Relaxed structures: amorphous SiO2/HfO2 with an oxide layer of 75% Mo and 25% Al

Each slab has the added oxide between SiO2 below and HfO2 above. Learned potentials melted, quenched and relaxed it. DFT then relaxed only its middle, for up to 12 steps.

A slab (Al2Hf24Mo6O117Si24), relaxed in r2SCAN:
173
Lattice="10.5 0 0 0 10.5 0 0 0 30" pbc="T T F"
O 1.223 1.496 5.22
O 0.797 4.043 5.213
O 8.543 4.627 5.189
O 10.306 6.548 5.211
O 5.775 4.204 5.45
O 3.434 2.932 5.504
O 0.224 9.252 5.549
Si 10.056 5 5.693
Si 1.808 2.898 5.829
Si 1.114 0.074 6.001
Si 7.151 4.893 6.013
O 6.842 6.506 6.045
O 2.092 7.518 6.041
Si 0.482 7.724 6.093
O 2.669 10.062 6.054
Si 4.738 3.371 6.407
O 4.549 8.046 6.351
Si 3.081 8.616 6.689
Si 5.918 7.465 6.982
O 5.706 2.26 7.177
O 10.038 4.964 7.324
O 0.391 0.531 7.369
O 1.788 3.089 7.466
O 7.397 4.171 7.46
O 6.677 8.809 7.464
O 8.363 1.619 7.554
O 4.088 4.281 7.603
O 0.072 7.45 7.668
Si 7.131 2.637 7.944
Si 9.507 0.617 8.177
Si 2.647 4.184 8.339
O 1.87 5.605 8.328
Si 0.286 5.98 8.349
O 5.611 6.534 8.274
O 2.691 8.867 8.254
O 8.942 9.605 8.281
Si 7.537 9.067 8.809
O 7.033 2.509 9.52
O 7.718 7.594 9.473
O 9.871 1.089 9.704
Si 6.4 6.676 9.697
Si 2.877 9.451 9.739
O 2.694 3.507 9.785
O 10.291 5.874 9.888
O 6.806 9.915 9.988
O 4.262 10.269 9.953
O 1.695 10.473 10.104
O 6.912 5.364 10.428
O 5.337 7.412 10.666
O 2.843 8.137 10.678
Si 0.423 0.617 10.84
O 5.067 3.555 10.847
Si 6.393 2.67 10.973
Si 3.572 3.992 11.043
Si 5.543 10.31 10.95
O 3.439 5.588 11.055
Si 3.893 7.088 11.319
O 5.964 1.244 11.541
Si 10.326 5.8 11.516
O 0.763 1.863 11.804
O 10.285 9.95 11.81
O 7.411 3.421 11.971
O 0.658 4.504 12.024
Si 7.367 5.056 11.97
O 8.847 5.675 12.137
O 0.486 7.17 12.117
O 2.942 3.295 12.335
O 5.108 9.578 12.347
Si 1.349 3.154 12.548
O 3.91 7.383 12.899
O 6.336 5.608 13.059
O 2.422 9.644 13.134
Mo 0.073 8.705 13.165
Si 3.897 8.976 13.243
O 9.011 8.317 13.582
O 9.231 3.257 13.952
O 1.327 2.971 14.18
O 1.305 7.741 14.595
O 0.379 9.943 14.61
Al 5.997 5.436 14.748
O 5.12 0.855 14.852
O 3.918 8.984 14.902
O 6.788 3.787 15.009
Mo 2.067 9.208 15.253
Mo 8.361 3.052 15.366
O 7.878 1.222 15.538
O 4.61 5.714 15.711
O 7.264 6.37 15.652
Mo 1.404 2.246 15.843
O 2.239 0.687 15.852
Mo 6.165 0.756 16.169
O 10.219 2.14 16.277
O 8.876 4.369 16.563
O 9.522 7.205 16.843
O 2.249 3.307 16.927
O 2.207 8.785 16.956
O 6.035 9.676 16.981
O 5.848 2.139 17.209
Mo 8.204 6.176 17.157
Al 4.747 5.898 17.403
O 6.322 5.185 17.875
O 4.476 7.364 18.437
O 7.65 7.539 18.544
O 3.966 4.875 18.698
O 8.604 5.27 18.814
O 0.711 2.276 18.881
O 4.105 2.349 18.945
O 7.789 2.619 18.931
O 0.659 10.035 18.871
Hf 5.862 3.401 18.962
O 0.777 4.793 18.966
O 0.672 7.58 18.966
Hf 5.952 8.891 19.032
O 4.158 9.943 18.962
O 7.8 10.065 18.953
Hf 2.368 8.794 19.081
Hf 2.398 3.46 19.213
Hf 9.496 8.785 19.233
Hf 9.607 3.492 19.291
Hf 0.721 0.878 20.414
Hf 4.183 0.897 20.408
Hf 7.716 0.988 20.403
Hf 4.27 6.145 20.35
Hf 0.733 6.159 20.396
Hf 7.684 6.177 20.404
O 5.955 2.008 20.546
O 2.62 7.288 20.454
O 5.984 7.344 20.511
O 9.351 7.32 20.638
O 2.427 2.021 20.713
O 9.488 2.013 20.713
O 6.018 4.739 20.686
O 2.406 9.98 20.819
O 5.98 10.01 20.796
O 9.518 4.727 20.93
O 2.543 4.766 20.857
O 9.52 9.977 20.866
O 0.729 0.639 22.511
O 4.235 0.635 22.506
O 7.74 0.635 22.506
O 0.738 5.891 22.52
O 4.245 5.89 22.511
O 7.739 5.888 22.515
O 0.736 3.365 22.709
O 4.239 3.362 22.696
O 7.739 3.361 22.705
O 0.734 8.61 22.712
O 4.235 8.61 22.705
O 7.739 8.607 22.707
Hf 2.49 4.481 22.995
Hf 5.989 4.479 22.993
Hf 9.486 4.48 23.001
Hf 2.485 9.727 22.994
Hf 5.987 9.724 22.988
Hf 9.485 9.728 22.995
Hf 0.735 1.892 24.095
Hf 4.237 1.892 24.087
Hf 7.736 1.888 24.092
Hf 0.736 7.144 24.105
Hf 4.238 7.141 24.098
Hf 7.737 7.14 24.101
O 2.485 0.6 24.462
O 5.988 0.596 24.457
O 9.483 0.597 24.468
O 2.49 3.041 24.517
O 5.984 3.038 24.518
O 9.484 3.039 24.525
O 2.495 5.849 24.47
O 5.988 5.846 24.471
O 9.486 5.848 24.477
O 2.486 8.292 24.525
O 5.986 8.29 24.521
O 9.484 8.291 24.529

A slab (Al2Hf24Mo6O117Si24), relaxed in r2SCAN:
173
Lattice="10.5 0 0 0 10.5 0 0 0 30" pbc="T T F"
O 4.267 8.167 5.101
O 4.216 2.88 5.229
O 5.078 5.465 5.154
O 3.462 0.288 5.344
O 9.48 2.924 5.541
O 1.594 2.156 5.623
O 6.843 3.628 5.593
O 1.657 8.867 5.74
Si 5.203 6.975 5.78
Si 3.172 1.799 5.9
Si 5.261 3.991 5.854
O 6.788 7.422 5.882
Si 3.259 9.254 5.851
O 10.28 0.239 5.976
O 8.656 5.58 6.064
O 9.494 8.159 6.112
Si 0.085 1.847 6.172
Si 8.335 3.964 6.168
Si 8.275 7.118 6.544
Si 0.212 9.227 6.463
O 4.516 6.729 7.22
O 3.715 9.208 7.421
O 3.427 1.845 7.511
O 4.916 3.97 7.466
O 8.313 3.641 7.748
O 0.013 2.103 7.774
O 0.502 9.185 8.082
O 8.092 7.309 8.164
Si 3.869 7.798 8.219
Si 4.4 2.756 8.44
Si 9.313 2.744 8.642
O 2.362 7.375 8.647
O 5.733 1.923 8.835
Si 1.015 8.096 9.18
O 10.346 6.991 9.328
O 8.372 1.664 9.411
O 4.975 7.895 9.405
O 10.06 3.828 9.549
Si 8.763 7.134 9.62
O 3.593 3.171 9.803
Si 6.882 2.023 9.976
O 8.134 5.846 10.353
O 6.995 3.499 10.635
O 1.333 8.733 10.635
O 8.553 8.387 10.657
Si 0.175 4.012 11.012
O 3.542 6.654 11.043
Si 4.606 7.866 10.973
O 6.471 0.985 11.137
O 1.008 5.398 11.107
O 1.251 2.813 11.216
O 4.076 9.382 11.183
Si 2.878 2.967 11.277
Si 7.873 4.633 11.385
Si 2.385 5.862 11.831
O 3.438 1.537 11.863
O 9.316 4.073 11.929
O 5.777 7.513 12.04
O 3.114 4.393 12.105
Si 1.315 8.618 12.27
Si 8.719 8.649 12.262
Si 3.668 10.478 12.316
Si 6.566 0.448 12.638
O 6.953 5.154 12.621
O 10.262 8.904 12.667
O 7.768 9.886 12.722
O 1.826 7.123 12.77
O 2.281 9.808 12.881
Si 6.702 6.68 13.098
O 8.157 7.388 13.11
O 5.094 0.02 13.167
O 7.055 1.652 13.666
O 1.921 2.924 14.031
O 9.498 2.725 14.342
O 6.067 6.687 14.607
O 4.419 3.721 14.79
Mo 8.155 2.076 15.059
O 4.076 8.458 15.065
O 3.484 1.002 15.277
Mo 3.071 2.798 15.257
O 0.055 4.894 15.287
O 10.366 7.794 15.319
O 8.72 0.627 15.879
Mo 5.279 7.719 15.971
O 7.2 3.4 16.076
O 6.718 8.756 16.372
Al 4.521 0.576 16.622
O 6.311 0.896 16.556
O 2.08 3.645 16.696
Mo 0.523 4.575 16.86
Mo 10.286 7.556 16.974
Al 7.684 10.087 17.072
O 1.262 6.373 17.191
O 4.61 6.573 17.181
O 4.364 2.292 17.301
O 9.865 3.212 17.271
O 9.188 6.21 17.379
O 9.341 9.165 17.389
O 4.276 9.61 17.445
Mo 6.293 2.669 17.509
O 7.656 2.217 18.493
O 5.697 3.936 18.645
O 7.638 10.37 18.832
O 0.331 4.629 19.072
O 0.188 7.874 19.093
O 5.359 1.043 19.159
O 2.872 7.97 19.232
O 10.258 0.944 19.32
O 2.765 0.973 19.316
O 3.146 4.477 19.291
Hf 4.115 6.38 19.281
O 5.369 8.014 19.301
Hf 9.567 2.885 19.376
O 8.262 4.526 19.393
O 8.171 7.793 19.442
Hf 9.403 9.546 19.52
Hf 4.176 9.699 19.477
Hf 4.036 2.607 19.579
Hf 9.398 6.188 19.701
Hf 6.823 0.87 20.632
O 5.64 5.961 20.595
Hf 1.658 4.532 20.749
Hf 1.378 0.931 20.773
Hf 6.829 4.348 20.801
Hf 6.724 7.928 20.775
Hf 1.567 7.955 20.77
O 5.601 2.729 20.941
O 0.448 2.829 20.866
O 0.384 9.627 20.978
O 5.634 9.767 20.995
O 8.206 2.549 21.091
O 0.394 6.205 21.074
O 2.881 2.716 21.238
O 2.953 6.25 21.158
O 2.888 9.674 21.199
O 8.176 9.728 21.216
O 8.104 6.146 21.307
O 1.76 0.934 22.873
O 7.01 0.931 22.874
O 1.76 4.432 22.875
O 7.007 4.433 22.875
O 1.76 7.933 22.872
O 7.01 7.929 22.872
O 4.287 0.933 23.074
O 9.54 0.93 23.073
O 4.288 4.436 23.073
O 9.538 4.427 23.074
O 4.289 7.933 23.071
O 9.538 7.93 23.071
Hf 3.177 2.684 23.358
Hf 8.427 2.679 23.359
Hf 3.176 6.185 23.358
Hf 8.427 6.18 23.358
Hf 3.177 9.682 23.358
Hf 8.428 9.681 23.358
Hf 0.516 0.928 24.461
Hf 5.763 0.931 24.46
Hf 0.513 4.428 24.461
Hf 5.762 4.433 24.462
Hf 0.513 7.929 24.459
Hf 5.765 7.931 24.46
O 1.811 2.68 24.831
O 7.058 2.681 24.83
O 1.811 6.183 24.832
O 7.062 6.184 24.832
O 1.811 9.681 24.831
O 7.06 9.684 24.83
O 4.617 2.685 24.886
O 9.87 2.678 24.886
O 4.62 6.185 24.885
O 9.871 6.179 24.883
O 4.619 9.681 24.885
O 9.87 9.679 24.885

A slab (Al2Hf24Mo6O117Si24), relaxed in r2SCAN:
173
Lattice="10.5 0 0 0 10.5 0 0 0 30" pbc="T T F"
O 6.141 0.869 5.054
O 5.346 5.989 5.232
O 4.824 8.987 5.175
O 8.602 1.873 5.341
O 6.362 3.542 5.281
O 3.577 0.885 5.674
Si 7.016 2.098 5.681
Si 4.957 0.007 5.782
O 0.947 1.643 5.815
O 10.083 3.88 5.804
Si 5.143 7.518 5.842
O 1.465 5.712 5.908
O 9.335 6.486 5.865
Si 9.977 2.309 6.15
Si 5.979 4.816 6.21
O 6.708 7.78 6.322
Si 10.425 5.354 6.36
Si 2.174 0.802 6.495
O 1.809 9.721 6.467
Si 7.979 6.825 6.74
O 3.753 7.246 6.705
O 7.331 5.355 6.93
Si 2.366 6.455 7.059
O 6.782 2.084 7.294
O 5.356 10.391 7.38
O 5.014 4.557 7.491
O 1.222 7.476 7.604
O 9.706 1.882 7.696
Si 1.21 9.049 7.814
O 10.347 5.186 7.976
O 2.41 1.189 8.091
O 8.545 7.534 8.06
O 10.334 9.829 8.089
Si 6.513 0.741 8.151
O 2.702 5.34 8.186
O 7.905 10.429 8.169
Si 9.359 0.531 8.53
Si 4.13 4.897 8.807
O 2.083 9.332 9.147
Si 2.494 0.355 9.483
Si 10.344 5.102 9.606
Si 8.442 7.301 9.634
O 6.164 1.156 9.655
O 4.001 3.55 9.698
O 4.592 6.088 9.828
O 0.237 3.577 10.009
O 8.868 5.752 9.987
O 9.273 0.933 10.087
O 6.968 7.778 10.123
O 3.881 0.142 10.235
O 1.476 1.173 10.406
O 9.484 8.315 10.351
O 0.862 5.941 10.577
Si 5.25 0.665 10.879
Si 1.005 2.581 11.047
Si 3.927 3.355 11.316
Si 4.329 6.276 11.441
Si 6.558 8.331 11.602
O 5.947 9.866 11.613
Si 9.265 1.07 11.702
O 4.806 2.028 11.7
O 2.354 3.207 11.711
O 2.88 6.93 11.787
O 4.449 4.734 12.023
Si 1.317 6.509 12.033
Si 9.503 8.576 11.954
O 10.401 2.16 12.146
O 5.429 7.273 12.105
O 7.855 1.567 12.275
O 9.723 10.126 12.3
O 0.263 7.689 12.488
O 7.958 8.231 12.466
O 1.364 5.503 13.316
O 1.545 10.288 13.779
Al 7.406 2.008 13.874
O 5.618 1.896 14.17
O 7.917 3.455 14.604
O 7.94 0.562 14.836
O 3.303 3.663 14.774
Hf 1.488 4.745 15.111
O 0.328 3.13 15.165
Mo 4.325 2.309 15.299
O 0.144 8.53 15.362
Mo 1.48 9.747 15.351
Al 9.261 3.954 15.479
O 3.324 0.951 15.576
O 10.06 5.549 15.558
O 3.043 8.774 15.551
O 7.609 8.406 16.195
O 0.811 0.674 16.388
Mo 7.645 10.217 16.37
O 1.789 6.079 16.687
O 5.18 2.881 16.783
Hf 0.078 7.075 16.879
O 6.077 0.344 16.964
O 4.853 7.424 17.022
O 9.323 3.235 17.161
Mo 0.355 2.264 17.261
O 1.733 3.292 17.296
O 8.91 0.149 17.419
Mo 3.327 8.322 17.456
O 1.497 8.6 17.508
O 6.306 5.111 17.631
O 8.8 6.454 17.704
Hf 6.851 7.22 17.714
O 3.845 9.844 18.075
O 3.69 4.88 18.318
Mo 5.156 3.984 18.354
O 6.657 8.944 18.758
Hf 5.536 0.366 19.007
O 0.221 1.816 18.994
O 4.266 2.055 19.041
O 0.302 7.014 19.192
O 3.258 7.407 19.159
O 7.082 1.478 19.294
Hf 2.077 5.696 19.669
Hf 9.118 5.725 19.674
O 7.242 6.65 19.656
O 0.445 4.507 19.839
O 5.75 3.964 20.043
O 8.623 3.919 20.387
O 5.147 9.622 20.623
O 3.019 4.392 20.744
Hf 0.01 2.743 20.823
Hf 6.923 8.298 20.779
O 8.828 9.105 20.761
Hf 3.61 2.593 20.925
Hf 7.224 2.576 20.889
Hf 0.117 8.312 20.931
O 1.829 9.363 20.883
Hf 3.56 8.373 21.005
O 1.817 1.831 21.328
O 8.958 1.617 21.428
O 5.399 1.698 21.45
O 9.244 6.642 21.399
O 1.938 6.806 21.36
O 5.299 7.157 21.439
O 0.152 2.831 23.043
O 3.646 2.833 23.041
O 7.154 2.83 23.04
O 0.151 8.08 23.038
O 3.646 8.082 23.038
O 7.154 8.081 23.035
O 0.155 0.304 23.233
O 3.654 0.308 23.232
O 7.155 0.305 23.234
O 0.157 5.553 23.234
O 3.654 5.556 23.233
O 7.156 5.554 23.227
Hf 1.904 1.425 23.525
Hf 5.405 1.422 23.524
Hf 8.906 1.422 23.525
Hf 1.904 6.673 23.524
Hf 5.406 6.672 23.519
Hf 8.906 6.671 23.521
Hf 0.155 4.087 24.627
Hf 3.654 4.09 24.624
Hf 7.156 4.088 24.62
Hf 0.154 9.335 24.623
Hf 3.653 9.339 24.622
Hf 7.155 9.335 24.621
O 1.903 2.797 24.997
O 5.403 2.798 24.992
O 8.905 2.795 24.996
O 5.407 5.238 25.048
O 8.903 5.238 25.05
O 1.902 8.047 24.993
O 5.404 8.046 24.987
O 8.904 8.044 24.99
O 1.907 5.239 25.054
O 1.905 10.489 25.052
O 5.404 10.487 25.05
O 8.905 10.485 25.052

A slab (Al2Hf24Mo6O117Si24), relaxed in r2SCAN:
173
Lattice="10.5 0 0 0 10.5 0 0 0 30" pbc="T T F"
O 1.266 4.502 5.115
O 0.423 7.21 5.224
O 9.204 5.132 5.293
O 2.024 1.841 5.441
O 6.231 4.824 5.48
O 7.524 7.031 5.549
O 1.295 9.807 5.509
O 6.347 9.361 5.63
Si 0.225 5.643 5.68
O 9.134 9.117 5.664
O 3.734 3.728 5.824
Si 2.143 3.384 5.944
Si 7.704 5.474 5.887
Si 0.193 8.676 5.949
O 3.873 10.435 6.033
Si 7.675 8.526 6.111
Si 2.305 0.413 6.175
Si 4.957 4.532 6.509
Si 5.14 9.681 6.706
O 4.251 5.845 7.147
O 0.579 5.734 7.274
O 7.866 5.01 7.436
O 4.654 8.32 7.445
O 1.551 3.405 7.486
O 0.396 8.59 7.54
O 5.615 3.677 7.726
O 7.579 8.41 7.736
O 2.048 0.667 7.758
O 5.914 10.472 7.907
O 7.849 2.363 8.175
Si 4.088 7.032 8.235
Si 7.139 3.821 8.255
Si 1.022 4.642 8.398
O 2.556 7.418 8.585
Si 7.001 9.549 8.73
Si 1.189 8.236 8.889
O 8.307 0.034 9.11
O 10.184 4.195 9.137
Si 1.974 0.425 9.365
O 2.231 5.02 9.418
O 5.027 6.58 9.466
Si 7.996 1.554 9.628
O 0.22 7.172 9.692
O 1.148 9.584 9.731
O 7.486 4.358 9.772
O 1.291 1.693 10.084
O 3.317 0.052 10.239
O 6.385 9.199 10.193
Si 9.042 4.121 10.267
O 6.651 1.307 10.554
O 8.98 2.491 10.584
O 3.45 2.988 10.785
Si 2.805 4.503 10.842
Si 4.792 6.745 11.053
Si 10.211 6.816 11.181
O 3.946 8.101 11.184
O 9.445 5.372 11.253
Si 2.017 2.393 11.359
Si 6.388 10.402 11.354
O 3.791 5.552 11.535
Si 3.631 9.632 11.558
O 1.487 3.937 11.692
O 6.128 6.705 11.93
O 9.444 7.999 11.912
O 1.211 6.801 11.982
O 4.959 10.33 12.14
O 7.523 10.161 12.447
O 1.949 1.452 12.639
O 2.42 9.309 12.67
O 5.336 3.09 13.176
O 10.161 0.255 13.409
O 7.562 4.929 13.406
Si 6.739 6.392 13.412
Hf 8.845 9.157 13.45
Mo 1.671 7.774 13.454
Si 0.805 1.271 13.814
O 7.593 7.596 13.963
O 0.265 2.813 14.073
Mo 6.492 3.645 14.243
O 5.509 5.774 14.32
O 0.589 5.868 14.264
O 3.022 7.169 14.425
O 0.378 8.432 14.35
O 7.61 2.196 14.558
O 2.926 4.421 14.587
Mo 1.137 4.305 14.814
O 1.664 0.89 15.143
Al 3.944 5.783 15.132
O 5.624 0.223 15.362
O 8.305 9.947 15.373
Mo 7.172 0.752 15.743
O 5.792 3.62 15.888
O 0.851 4.246 16.47
O 4.107 5.697 16.82
Mo 1.834 0.425 16.948
O 1.984 9.249 16.854
O 7.196 1.232 17.438
O 3.337 1.237 17.507
O 0.257 1.017 17.574
Hf 5.458 4.614 17.695
O 7.075 5.591 17.955
O 5.312 3.026 19.03
O 1.132 7.937 19.14
O 5.726 8.209 19.153
O 1.892 0.088 19.325
O 8.873 2.639 19.304
O 9.582 5.334 19.262
O 1.795 2.634 19.408
O 8.808 0.104 19.483
O 5.344 0.405 19.519
O 4.974 5.626 19.511
O 8.909 7.708 19.523
Hf 0.04 1.424 19.639
Hf 3.546 1.417 19.609
Hf 7.182 1.386 19.606
Hf 7.005 6.815 19.563
O 1.882 5.649 19.691
Mo 0.083 6.725 19.92
Al 3.465 6.409 20.083
O 3.504 8.045 20.689
Hf 8.871 4.012 20.811
Hf 1.819 9.262 20.847
Hf 5.363 9.294 20.794
Hf 1.831 3.959 20.926
Hf 5.339 4.034 20.915
O 7.049 2.867 21.03
Hf 8.764 9.233 20.966
O 3.667 2.845 21.084
O 0.051 2.877 21.177
O 7.141 5.391 21.152
O 0.133 0.081 21.298
O 3.508 0.057 21.314
O 7.105 0.138 21.34
O 7.06 8.13 21.262
O 0.092 5.407 21.426
O 0.085 7.969 21.371
O 3.589 5.321 21.475
O 1.842 4.21 23.028
O 5.346 4.202 23.031
O 8.842 4.205 23.028
O 1.837 9.456 23.027
O 5.343 9.453 23.033
O 8.834 9.456 23.031
O 1.843 1.48 23.229
O 5.343 1.477 23.236
O 8.84 1.481 23.232
O 1.84 6.733 23.213
O 5.339 6.727 23.221
O 8.838 6.73 23.218
Hf 0.089 0.366 23.517
Hf 3.59 0.366 23.523
Hf 7.091 0.363 23.524
Hf 0.089 5.615 23.506
Hf 3.588 5.613 23.511
Hf 7.089 5.611 23.511
Hf 5.344 2.948 24.618
Hf 1.843 2.952 24.614
Hf 8.844 2.951 24.616
Hf 1.839 8.197 24.607
Hf 5.34 8.194 24.611
Hf 8.838 8.195 24.61
O 0.093 1.8 25.045
O 3.592 1.8 25.05
O 0.091 4.241 24.979
O 3.59 4.24 24.983
O 7.094 4.239 24.986
O 0.09 7.045 25.033
O 3.587 7.045 25.037
O 7.089 7.042 25.038
O 0.085 9.485 24.982
O 3.585 9.484 24.985
O 7.088 9.483 24.991
O 7.094 1.798 25.052

A slab (Al2Hf24Mo6O117Si24), relaxed in r2SCAN:
173
Lattice="10.5 0 0 0 10.5 0 0 0 30" pbc="T T F"
O 4.432 2.27 5.082
O 1.666 3.479 5.199
O 6.175 0.134 5.367
O 9.395 3.806 5.426
O 7.003 2.709 5.5
Si 5.783 1.675 5.809
Si 3.135 2.977 5.815
O 8.606 9.774 5.751
O 7.207 5.324 6.042
O 6.801 7.912 6.024
O 0.163 8.031 6.074
Si 0.353 3.848 6.15
Si 7.929 3.869 6.152
Si 7.053 9.508 6.193
O 0.58 0.2 6.307
O 3.737 4.37 6.38
O 2.503 6.864 6.526
Si 10.016 9.482 6.49
O 2.725 1.775 6.82
O 0.433 5.36 6.767
Si 6.63 6.561 6.929
Si 0.928 6.899 6.98
Si 3.577 5.791 7.126
O 5.041 6.431 7.217
Si 1.262 1.297 7.31
O 0.365 2.667 7.297
O 5.627 1.62 7.443
O 8.175 3.65 7.739
O 6.676 9.743 7.766
O 9.646 9.429 8.058
O 7.392 6.573 8.373
Si 6.426 0.661 8.501
O 0.65 7.372 8.535
O 2.892 5.455 8.557
O 1.536 0.612 8.739
O 7.923 1.244 8.764
Si 8.31 2.793 9.108
Si 10.215 8.473 9.263
O 5.501 0.52 9.779
O 9.709 2.833 9.885
O 1.613 3.573 9.933
Si 7.481 7.196 9.866
Si 2.684 4.773 10.005
O 8.991 7.753 10.05
O 7.305 3.45 10.207
Si 1.542 0.125 10.262
O 0.638 9.278 10.331
O 6.474 8.356 10.393
O 4.033 4.153 10.653
O 3.08 10.448 10.691
Si 0.506 2.816 10.835
O 6.956 5.984 10.793
O 2.132 5.905 11.048
Si 4.556 0.477 11.079
O 0.871 1.279 11.155
O 4.098 7.583 11.268
Si 7.452 4.575 11.356
Si 5.465 8.337 11.662
O 4.64 1.931 11.752
O 8.91 4.929 11.908
Si 3.145 6.586 12.11
O 5.187 9.866 12.079
O 0.417 3.479 12.313
Mo 4.654 3.679 12.454
O 6.461 4.056 12.566
O 4.016 5.422 12.836
O 5.992 7.534 13.002
Si 9.957 4.535 13.087
O 2.398 7.382 13.294
O 2.537 0.775 13.415
O 8.593 10.301 13.438
O 0.345 5.78 13.624
O 4.102 3.152 13.944
O 0.158 8.37 14.002
Si 1.109 7.064 14.221
O 9.126 3.971 14.309
O 8.14 7.884 14.616
Mo 9.295 9.462 14.7
Mo 6.316 7.765 14.809
O 0.234 0.334 15.028
Mo 2.005 0.542 14.989
O 5.95 9.381 14.966
O 6.904 5.737 15.537
O 2.651 9.502 15.57
Al 8.217 4.529 15.652
O 1.563 6.843 15.785
O 4.717 7.159 15.757
O 2.352 2.032 16.026
O 8.464 9.967 16.233
O 7.47 3.148 16.454
O 9.92 7.996 16.613
O 5.002 1.18 16.923
O 4.723 3.949 16.86
Hf 3.114 7.951 16.929
Al 5.869 2.662 17.032
O 9.373 4.908 16.991
Hf 5.5 5.686 17.072
O 6.866 7.979 17.079
O 1.83 4.587 17.328
Hf 0.239 6.293 17.529
O 0.135 2.523 17.632
Mo 8.453 8.494 17.646
Mo 1.806 2.844 17.673
O 4.082 9.367 17.829
Si 4.264 0.429 18.124
O 3.767 6.307 18.087
O 1.644 7.936 18.326
Hf 8.494 3.264 18.399
O 2.758 1.082 18.471
O 6.46 2.924 18.704
O 9.115 7.053 18.728
O 6.463 5.757 18.767
O 8.469 9.614 18.939
O 8.865 1.549 19.112
O 0.792 5.722 19.416
O 5.194 0.697 19.474
O 2.134 3.205 19.467
Hf 2.758 5.256 19.543
O 8.864 4.376 19.942
O 5.372 8.224 20.002
O 4.545 4.499 20.296
Hf 1.745 8.328 20.323
O 0.517 9.981 20.261
Hf 5.484 2.656 20.431
Hf 5.587 6.361 20.419
Hf 1.986 1.01 20.647
Hf 9.181 6.145 20.628
Hf 9.11 0.412 20.652
O 3.257 6.819 20.761
O 3.117 9.744 20.751
Hf 5.494 9.851 20.993
O 7.391 9.896 21.148
O 0.216 1.799 21.208
O 3.736 1.933 21.229
O 7.138 2.117 21.243
O 7.373 6.833 21.182
O 0.174 7.409 21.23
O 1.969 0.642 22.815
O 5.47 0.646 22.814
O 8.977 0.642 22.815
O 1.968 5.892 22.816
O 5.467 5.895 22.814
O 8.977 5.893 22.815
O 1.968 3.17 23.011
O 5.465 3.173 23.008
O 8.966 3.17 23.013
O 1.965 8.42 23.014
O 5.465 8.422 23.011
O 8.962 8.419 23.013
Hf 0.217 2.057 23.298
Hf 3.716 2.059 23.298
Hf 7.215 2.06 23.299
Hf 0.214 7.307 23.301
Hf 3.714 7.309 23.3
Hf 7.213 7.309 23.301
Hf 1.968 4.644 24.4
Hf 5.466 4.644 24.398
Hf 8.969 4.644 24.399
Hf 1.966 9.895 24.4
Hf 5.466 9.895 24.4
Hf 8.966 9.893 24.4
O 0.218 0.687 24.773
O 3.715 0.689 24.771
O 7.218 0.689 24.769
O 0.218 3.498 24.822
O 3.718 3.498 24.824
O 7.214 3.499 24.824
O 0.218 5.938 24.775
O 3.716 5.94 24.773
O 7.217 5.938 24.77
O 0.213 8.747 24.825
O 3.716 8.749 24.825
O 7.212 8.748 24.828
